Relaxed structures: Pm-3m YPt3(110) on Imma BaPbO3(001)

2 cells of YPt3(110) on 1 of BaPbO3(001), with [1-10] along [100]; the film is strained by +4.3% and +4.0% in the plane and −2.6% along its normal. The learned potential PET-MAD placed the film on the substrate, for up to three pairs of terminations. DFT then relaxed up to 6 Å on each side of the interface, with the rest of the substrate held and the rest of the film rigid, and the same atoms of each slab alone.

The interface (16 Ba, 48 O, 16 Pb, 24 Pt and 8 Y atoms), relaxed in r2SCAN+rVV10:
112
Lattice="6.0281 0 0 0 8.5071 0 0 0 50.4" pbc="T T F"
O 4.826 0.058 7.551
O 4.829 4.186 7.554
O 2.594 6.374 8.226
Ba 6.019 2.122 8.589
Ba 5.963 6.376 8.555
Pb 3.123 4.3 8.669
Pb 3.123 8.456 8.669
O 2.725 2.124 8.815
O 1.393 4.437 9.954
O 1.394 8.315 9.95
O 4.35 4.567 10.413
O 4.35 8.187 10.413
O 5.973 2.124 11.256
Pb 6.024 0.002 11.697
Ba 3.015 2.124 11.689
Pb 6.024 4.249 11.698
Ba 2.928 6.376 11.724
O 0.153 6.38 12.064
O 1.507 0.311 13.232
O 4.521 0.311 13.232
O 1.507 3.943 13.232
O 4.521 3.943 13.232
O 3.014 6.38 14.353
Ba 0 2.127 14.732
Pb 3.014 0 14.759
Pb 3.014 4.253 14.759
Ba 0 6.38 14.786
O 3.014 2.127 15.166
O 1.507 4.564 16.287
O 4.521 4.564 16.287
O 1.507 8.196 16.287
O 4.521 8.196 16.287
O 0 2.127 17.408
Pb 0 0 17.814
Ba 3.014 2.127 17.841
Pb 0 4.253 17.814
Ba 3.014 6.38 17.787
O 0 6.38 18.221
O 1.507 0.311 19.342
O 4.521 0.311 19.342
O 1.507 3.943 19.342
O 4.521 3.943 19.342
O 3.014 6.38 20.463
Ba 0 2.127 20.842
Pb 3.014 0 20.869
Pb 3.014 4.253 20.869
Ba 0 6.38 20.896
O 3.014 2.127 21.276
O 1.507 4.564 22.397
O 4.521 4.564 22.397
O 1.507 8.196 22.397
O 4.521 8.196 22.397
O 0 2.127 23.518
Pb 0 0 23.925
Pb 0 4.253 23.925
Ba 3.014 6.38 23.897
Ba 3.014 2.127 23.952
O 0 6.38 24.331
O 1.507 0.311 25.452
O 4.521 0.311 25.452
O 1.507 3.943 25.452
O 4.521 3.943 25.452
O 3.074 6.386 26.686
Pb 3.012 4.267 26.942
Pb 3.008 0.014 26.953
Ba 0.03 2.115 27.009
Ba 0.004 6.383 26.962
O 2.898 2.145 27.216
O 4.553 4.418 28.526
O 1.457 8.153 28.535
O 4.513 8.429 28.52
O 1.513 4.564 28.595
Ba 3.168 2.228 29.707
Ba 3.106 6.428 29.689
O 0.473 2.113 29.873
Pb 0.051 4.228 30.236
Pb 0.08 8.497 30.254
O 0.998 6.326 31.162
O 2.476 0.51 31.509
O 2.423 3.858 31.871
Pt 4.05 8.312 32.499
Pt 4.372 3.924 32.669
Y 2.007 1.977 33.042
Y 1.716 5.763 33.007
Pt 5.358 1.714 33.51
Pt 4.841 6.217 33.662
Pt 0.156 3.939 34.734
Pt 0.289 8.121 34.863
Pt 3.004 8.064 34.883
Pt 3.094 3.919 34.976
Pt 1.596 1.779 36.1
Y 4.6 1.725 36.209
Pt 1.528 5.971 36.166
Y 4.601 6.011 36.328
Pt 0.083 3.871 37.634
Pt 3.098 3.871 37.633
Pt 0.083 8.124 37.634
Pt 3.098 8.124 37.633
Y 1.588 1.744 39.041
Y 1.588 5.998 39.041
Pt 4.551 1.746 39.086
Pt 4.551 5.999 39.086
Pt 6.022 3.872 40.328
Pt 6.022 8.126 40.328
Pt 3.18 3.874 40.489
Pt 3.18 8.127 40.489
Pt 1.962 1.748 41.796
Pt 1.962 6.001 41.796
Y 4.85 1.744 41.971
Y 4.85 5.998 41.971
Pt 0.771 3.874 42.811
Pt 0.771 8.128 42.811

The slab of Imma BaPbO3(001) alone (16 Ba, 48 O and 16 Pb atoms), relaxed in r2SCAN+rVV10:
80
Lattice="6.0281 0 0 0 8.5071 0 0 0 38.4" pbc="T T F"
O 4.826 0.058 7.409
O 4.829 4.186 7.413
O 2.594 6.374 8.084
Ba 6.019 2.122 8.447
Ba 5.963 6.376 8.413
Pb 3.123 4.3 8.528
Pb 3.123 8.456 8.528
O 2.725 2.124 8.673
O 1.393 4.437 9.813
O 1.394 8.315 9.809
O 4.35 4.567 10.272
O 4.35 8.187 10.271
O 5.973 2.124 11.115
Ba 3.015 2.124 11.547
Pb 6.024 0.002 11.555
Pb 6.024 4.249 11.556
Ba 2.928 6.376 11.582
O 0.153 6.38 11.923
O 1.507 0.311 13.09
O 4.521 0.311 13.09
O 1.507 3.943 13.09
O 4.521 3.943 13.09
O 3.014 6.38 14.211
Pb 3.014 0 14.618
Ba 0 2.127 14.591
Pb 3.014 4.253 14.618
Ba 0 6.38 14.645
O 3.014 2.127 15.024
O 1.507 4.564 16.145
O 4.521 4.564 16.145
O 1.507 8.196 16.145
O 4.521 8.196 16.145
O 0 2.127 17.266
Ba 3.014 6.38 17.646
Pb 0 0 17.673
Ba 3.014 2.127 17.7
Pb 0 4.253 17.673
O 0 6.38 18.079
O 1.507 0.311 19.2
O 4.521 0.311 19.2
O 1.507 3.943 19.2
O 4.521 3.943 19.2
O 3.014 6.38 20.322
Pb 3.014 0 20.728
Ba 0 2.127 20.701
Pb 3.014 4.253 20.728
Ba 0 6.38 20.755
O 3.014 2.127 21.134
O 1.507 4.564 22.256
O 4.521 4.564 22.256
O 1.507 8.196 22.256
O 4.521 8.196 22.256
O 0 2.127 23.377
Pb 0 0 23.783
Ba 3.014 2.127 23.81
Pb 0 4.253 23.783
Ba 3.014 6.38 23.756
O 0 6.38 24.189
O 1.507 0.311 25.311
O 4.521 0.311 25.311
O 1.507 3.943 25.311
O 4.521 3.943 25.311
O 3.159 6.38 26.457
Pb 3.015 0.001 26.845
Pb 3.015 4.253 26.845
Ba 5.942 6.38 26.829
Ba 0.008 2.127 26.85
O 2.957 2.127 27.253
O 1.342 4.557 28.119
O 1.344 8.202 28.12
O 4.407 4.453 28.572
O 4.409 8.31 28.572
O 5.743 2.128 29.683
Ba 3.006 2.129 29.949
Pb 0.113 4.296 29.862
Pb 0.113 8.467 29.862
Ba 2.946 6.382 30.008
O 5.657 6.381 30.268
O 1.801 0.071 30.99
O 1.801 4.185 30.99

The strained slab of Pm-3m YPt3(110) alone (24 Pt and 8 Y atoms), relaxed in r2SCAN+rVV10:
32
Lattice="6.0281 0 0 0 8.5071 0 0 0 24" pbc="T T F"
Pt 3.753 3.93 6.831
Pt 3.753 8.184 6.831
Y 1.82 1.804 7.672
Y 1.82 6.057 7.672
Pt 4.953 1.803 7.867
Pt 4.953 6.057 7.867
Pt 0.182 3.93 9.14
Pt 0.182 8.184 9.14
Pt 3.031 3.931 9.305
Pt 3.031 8.184 9.305
Pt 1.529 1.803 10.524
Pt 1.529 6.057 10.524
Y 4.604 1.804 10.611
Y 4.604 6.057 10.611
Pt 0.087 3.93 11.998
Pt 3.102 3.93 11.997
Pt 0.087 8.183 11.998
Pt 3.102 8.184 11.997
Y 1.592 1.804 13.405
Pt 4.555 1.805 13.45
Y 1.592 6.057 13.405
Pt 4.555 6.059 13.45
Pt 6.025 3.932 14.692
Pt 6.025 8.185 14.692
Pt 3.184 3.933 14.853
Pt 3.184 8.187 14.853
Pt 1.966 1.807 16.16
Pt 1.966 6.061 16.16
Y 4.854 1.803 16.335
Y 4.854 6.057 16.335
Pt 0.775 3.933 17.175
Pt 0.775 8.187 17.175

The interface (16 Ba, 48 O, 16 Pb, 24 Pt and 8 Y atoms), relaxed in r2SCAN+rVV10:
112
Lattice="6.0281 0 0 0 8.5071 0 0 0 50.4" pbc="T T F"
O 4.826 0.058 7.594
O 4.829 4.186 7.598
O 2.594 6.374 8.269
Ba 6.019 2.122 8.632
Ba 5.963 6.376 8.598
Pb 3.123 4.3 8.713
Pb 3.123 8.456 8.713
O 2.725 2.124 8.858
O 1.393 4.437 9.998
O 1.394 8.315 9.994
O 4.35 4.567 10.457
O 4.35 8.187 10.456
O 5.973 2.124 11.3
Pb 6.024 0.002 11.74
Ba 3.015 2.124 11.732
Pb 6.024 4.249 11.741
Ba 2.928 6.376 11.767
O 0.153 6.38 12.108
O 1.507 0.311 13.275
O 4.521 0.311 13.275
O 1.507 3.943 13.275
O 4.521 3.943 13.275
O 3.014 6.38 14.396
Pb 3.014 0 14.803
Ba 0 2.127 14.776
Pb 3.014 4.253 14.803
Ba 0 6.38 14.83
O 3.014 2.127 15.209
O 1.507 4.564 16.33
O 4.521 4.564 16.33
O 1.507 8.196 16.33
O 4.521 8.196 16.33
O 0 2.127 17.451
Ba 3.014 6.38 17.831
Pb 0 0 17.858
Ba 3.014 2.127 17.885
Pb 0 4.253 17.858
O 0 6.38 18.264
O 1.507 0.311 19.385
O 4.521 0.311 19.385
O 1.507 3.943 19.385
O 4.521 3.943 19.385
O 3.014 6.38 20.506
Pb 3.014 0 20.913
Ba 0 2.127 20.886
Pb 3.014 4.253 20.913
Ba 0 6.38 20.94
O 3.014 2.127 21.319
O 1.507 4.564 22.44
O 4.521 4.564 22.44
O 1.507 8.196 22.44
O 4.521 8.196 22.44
O 0 2.127 23.561
Ba 3.014 6.38 23.941
Pb 0 0 23.968
Ba 3.014 2.127 23.995
Pb 0 4.253 23.968
O 0 6.38 24.374
O 1.507 0.311 25.496
O 4.521 0.311 25.496
O 1.507 3.943 25.496
O 4.521 3.943 25.496
O 2.957 6.38 26.811
Pb 3.011 0.02 27
Ba 0.026 2.126 26.958
Pb 3.011 4.233 27.001
Ba 0.032 6.379 27.01
O 2.918 2.126 27.351
O 4.551 4.356 28.522
O 4.549 8.406 28.522
O 1.559 4.415 28.7
O 1.558 8.343 28.698
Ba 3.13 6.38 29.73
Ba 3.236 2.127 29.834
Pb 0.052 4.272 30.327
Pb 0.052 8.486 30.326
O 0.912 2.124 30.748
O 0.83 6.378 30.849
O 2.072 0.005 32.496
O 2.072 4.241 32.496
Y 1.333 2.123 32.869
Y 1.374 6.377 32.915
Pt 4.442 2.122 33.447
Pt 4.456 6.376 33.447
Pt 2.623 0.009 34.592
Pt 2.623 4.236 34.592
Pt 5.755 4.248 34.605
Pt 5.755 8.504 34.605
Pt 1.092 2.122 35.925
Pt 1.089 6.376 35.931
Y 4.132 2.122 36.057
Y 4.122 6.376 36.053
Pt 2.649 4.247 37.344
Pt 2.649 8.503 37.344
Pt 5.719 4.249 37.391
Pt 5.719 8.502 37.391
Y 1.157 2.122 38.807
Pt 4.172 2.122 38.795
Y 1.157 6.375 38.807
Pt 4.172 6.375 38.795
Pt 2.704 4.25 40.12
Pt 5.642 4.25 40.118
Pt 2.704 8.504 40.12
Pt 5.642 8.504 40.118
Pt 1.164 2.129 41.623
Pt 1.164 6.383 41.623
Y 4.177 2.125 41.715
Y 4.177 6.379 41.715
Pt 2.578 0.003 42.776
Pt 5.786 0.001 42.775
Pt 2.578 4.256 42.776
Pt 5.786 4.255 42.775

The strained slab of Pm-3m YPt3(110) alone (24 Pt and 8 Y atoms), relaxed in r2SCAN+rVV10:
32
Lattice="6.0281 0 0 0 8.5071 0 0 0 23.04" pbc="T T F"
Y 1.167 2.122 6.756
Y 1.167 6.376 6.756
Pt 4.182 2.122 6.921
Pt 4.183 6.375 6.921
Pt 2.668 4.248 7.999
Pt 5.696 4.248 7.999
Pt 2.668 8.502 7.999
Pt 5.696 8.502 7.999
Pt 1.169 2.12 9.46
Pt 1.169 6.373 9.46
Y 4.182 2.119 9.564
Y 4.182 6.373 9.564
Pt 2.636 4.245 10.899
Pt 5.727 4.245 10.898
Pt 2.636 8.499 10.899
Pt 5.727 8.499 10.898
Y 1.166 2.118 12.332
Pt 4.181 2.118 12.32
Y 1.166 6.371 12.332
Pt 4.181 6.371 12.32
Pt 2.714 4.246 13.644
Pt 5.651 4.246 13.643
Pt 2.714 8.5 13.644
Pt 5.651 8.5 13.643
Pt 1.173 2.125 15.148
Pt 1.173 6.378 15.148
Y 4.186 2.121 15.24
Y 4.186 6.374 15.24
Pt 2.587 4.252 16.301
Pt 5.795 4.251 16.3
Pt 2.587 8.506 16.301
Pt 5.795 8.504 16.3

The interface (16 Ba, 48 O, 16 Pb, 24 Pt and 8 Y atoms), relaxed in r2SCAN+rVV10:
112
Lattice="6.0281 0 0 0 8.5071 0 0 0 48" pbc="T T F"
O 4.826 0.058 6.64
O 4.829 4.186 6.643
O 2.594 6.374 7.315
Ba 5.963 6.376 7.644
Ba 6.019 2.122 7.678
Pb 3.123 4.3 7.758
Pb 3.123 8.456 7.758
O 2.725 2.124 7.903
O 1.393 4.437 9.043
O 1.394 8.315 9.039
O 4.35 4.567 9.502
O 4.35 8.187 9.502
O 5.973 2.124 10.345
Pb 6.024 0.002 10.786
Ba 3.015 2.124 10.778
Pb 6.024 4.249 10.787
Ba 2.928 6.376 10.813
O 0.153 6.38 11.153
O 1.507 0.311 12.321
O 4.521 0.311 12.321
O 1.507 3.943 12.321
O 4.521 3.943 12.321
O 3.014 6.38 13.442
Pb 3.014 0 13.848
Ba 0 2.127 13.821
Pb 3.014 4.253 13.848
Ba 0 6.38 13.875
O 3.014 2.127 14.255
O 1.507 4.564 15.376
O 4.521 4.564 15.376
O 1.507 8.196 15.376
O 4.521 8.196 15.376
O 0 2.127 16.497
Pb 0 0 16.903
Ba 3.014 2.127 16.93
Pb 0 4.253 16.903
Ba 3.014 6.38 16.876
O 0 6.38 17.31
O 1.507 0.311 18.431
O 4.521 0.311 18.431
O 1.507 3.943 18.431
O 4.521 3.943 18.431
O 3.014 6.38 19.552
Ba 0 2.127 19.931
Pb 3.014 0 19.958
Pb 3.014 4.253 19.958
Ba 0 6.38 19.985
O 3.014 2.127 20.365
O 1.507 4.564 21.486
O 4.521 4.564 21.486
O 1.507 8.196 21.486
O 4.521 8.196 21.486
O 0 2.127 22.607
Pb 0 0 23.014
Ba 3.014 2.127 23.041
Pb 0 4.253 23.014
Ba 3.014 6.38 22.986
O 0 6.38 23.42
O 1.507 0.311 24.541
O 4.521 0.311 24.541
O 1.507 3.943 24.541
O 4.521 3.943 24.541
O 2.905 6.376 25.851
Pb 3.012 0.014 26.025
Pb 3.014 4.227 26.031
Ba 6.023 2.137 26.054
Ba 0.002 6.388 26.133
O 3.112 2.122 26.336
O 4.505 4.485 27.609
O 1.562 4.25 27.682
O 4.463 8.287 27.657
O 1.54 8.477 27.657
O 5.81 2.155 28.809
Ba 2.965 6.337 28.841
Ba 3.001 2.035 28.885
O 0.173 6.406 29.066
Pb 6.008 0.022 29.181
Pb 6 4.265 29.172
O 2.997 3.613 30.996
O 2.999 7.87 31
Pt 1.281 0.288 31.699
Pt 4.724 0.274 31.698
Pt 1.273 4.514 31.702
Pt 4.715 4.525 31.699
Y 2.998 2.394 32.858
Y 2.999 6.65 32.854
Pt 6.009 2.286 32.98
Pt 6.015 6.532 32.975
Pt 1.526 0.24 34.406
Pt 4.473 0.244 34.405
Pt 1.527 4.497 34.406
Pt 4.47 4.494 34.406
Pt 2.998 2.407 35.72
Pt 3.002 6.662 35.717
Y 6.013 2.393 35.793
Y 6.014 6.647 35.789
Pt 1.471 0.283 37.169
Pt 4.528 0.282 37.17
Pt 1.471 4.536 37.169
Pt 4.528 4.535 37.17
Y 2.998 2.41 38.535
Y 2.998 6.664 38.535
Pt 6.015 2.409 38.631
Pt 6.015 6.662 38.631
Pt 1.486 0.287 40.113
Pt 4.523 0.287 40.111
Pt 1.486 4.54 40.113
Pt 4.523 4.541 40.111
Pt 3.006 2.412 41.187
Pt 3.006 6.666 41.187
Y 6.017 2.418 41.352
Y 6.017 6.671 41.352

The strained slab of Pm-3m YPt3(110) alone (24 Pt and 8 Y atoms), relaxed in r2SCAN+rVV10:
32
Lattice="6.0281 0 0 0 8.5071 0 0 0 23.04" pbc="T T F"
Pt 1.409 0.235 6.745
Pt 4.601 0.235 6.745
Pt 1.409 4.489 6.745
Pt 4.601 4.488 6.745
Y 3.004 2.36 7.815
Y 3.004 6.614 7.815
Pt 6.019 2.361 7.948
Pt 6.019 6.615 7.948
Pt 1.524 0.232 9.381
Pt 4.482 0.232 9.381
Pt 1.524 4.486 9.381
Pt 4.482 4.486 9.381
Pt 3.002 2.359 10.687
Y 6.015 2.358 10.738
Pt 3.002 6.612 10.687
Y 6.015 6.612 10.738
Pt 1.472 0.232 12.123
Pt 4.529 0.231 12.123
Pt 1.472 4.485 12.123
Pt 4.529 4.484 12.123
Y 2.999 2.359 13.489
Y 2.999 6.613 13.489
Pt 6.016 2.358 13.585
Pt 6.016 6.611 13.585
Pt 1.487 0.236 15.066
Pt 4.524 0.236 15.065
Pt 1.487 4.489 15.066
Pt 4.524 4.49 15.065
Pt 3.007 2.361 16.141
Pt 3.007 6.615 16.141
Y 6.018 2.367 16.306
Y 6.018 6.62 16.306
